Relaxed surfaces of Ba3O3Pb2 (I4/mmm)

Miller indices refer to the conventional cell with roughly a = 3.9 Å, c = 24.9 Å. A slab's termination, or an adsorbate's site, needn't be the most stable one. Unless it was free, the lattice is the bulk crystal's, which may come from another functional.

A (001) slab with H2O added as an adsorbate (Ba6H2O7Pb4), relaxed in RPBE with the first 8 atoms held:
19
Lattice="3.9543 3.9543 0 -3.9543 3.9543 0 0 0 26.2158" pbc="T T F"
Pb 0 0 6.495
Pb 0 3.954 6.495
Pb -1.977 1.977 8.405
Pb 1.977 1.977 8.405
Ba 0 0 11.404
Ba 0 3.954 11.404
O -1.977 1.977 11.532
O 1.977 1.977 11.532
O 0 0.031 14.216
O 0 3.93 14.217
Ba -1.952 5.935 14.227
Ba 1.952 5.935 14.227
Ba 0 0.122 17.035
Ba 0 3.847 17.035
O -1.944 5.94 16.964
O 1.944 5.94 16.964
H -0.81 5.939 18.475
H 0.81 5.939 18.475
O 0 5.938 19.076
